Relaxed structures from a DFT study of a free-standing 0.95 nm diameter [111] nanowire of Al (Fm-3m); 31 atoms per repeat

They can include metastable forms, forms that only their symmetry keeps from distorting, and reference structures, such as a clean host or a free molecule. Many lattices were held, and may come from another functional.

A wire (31 Al atoms), relaxed in PBEsol:
31
Lattice="6.908 0 0 0 19.6 0 0 -9.8 16.9741" pbc="T F F"
Al 2.349 4.097 4.398
Al 4.559 5.703 4.398
Al 0 4.9 5.618
Al 2.349 1.761 5.747
Al 4.559 8.039 5.747
Al 4.628 3.323 5.756
Al 2.28 6.477 5.756
Al 4.559 0.957 7.138
Al 0 2.415 7.053
Al 2.277 4.11 7.118
Al 4.631 5.69 7.118
Al 0 7.384 7.053
Al 2.349 8.843 7.138
Al 2.281 1.746 8.487
Al 4.631 3.32 8.487
Al 0 4.9 8.487
Al 2.277 6.481 8.487
Al 4.628 8.054 8.487
Al 4.559 0.957 9.836
Al 2.349 8.843 9.836
Al 0 2.415 9.922
Al 2.277 4.11 9.856
Al 4.631 5.69 9.856
Al 0 7.384 9.922
Al 2.349 1.761 11.227
Al 4.628 3.323 11.218
Al 2.28 6.477 11.218
Al 4.559 8.039 11.227
Al 0 4.9 11.356
Al 2.349 4.097 12.576
Al 4.559 5.703 12.576

A wire (31 Al atoms), relaxed in r2SCAN:
31
Lattice="6.908 0 0 0 19.6 0 0 -9.8 16.9741" pbc="T F F"
Al 2.363 4.101 4.435
Al 4.545 5.7 4.435
Al 0 4.9 5.663
Al 2.363 1.79 5.769
Al 4.633 3.34 5.785
Al 2.275 6.46 5.785
Al 4.545 8.01 5.769
Al 0 2.455 7.075
Al 2.28 4.121 7.138
Al 4.628 5.679 7.138
Al 0 7.346 7.075
Al 4.545 0.991 7.153
Al 2.363 8.809 7.153
Al 2.275 1.78 8.487
Al 4.628 3.342 8.487
Al 0 4.9 8.487
Al 2.28 6.458 8.487
Al 4.633 8.02 8.487
Al 4.545 0.991 9.821
Al 2.28 4.121 9.836
Al 4.628 5.679 9.836
Al 2.363 8.809 9.821
Al 0 2.454 9.899
Al 0 7.345 9.899
Al 2.363 1.79 11.205
Al 4.633 3.34 11.189
Al 2.275 6.46 11.189
Al 4.545 8.01 11.205
Al 0 4.9 11.311
Al 2.363 4.1 12.539
Al 4.545 5.699 12.539
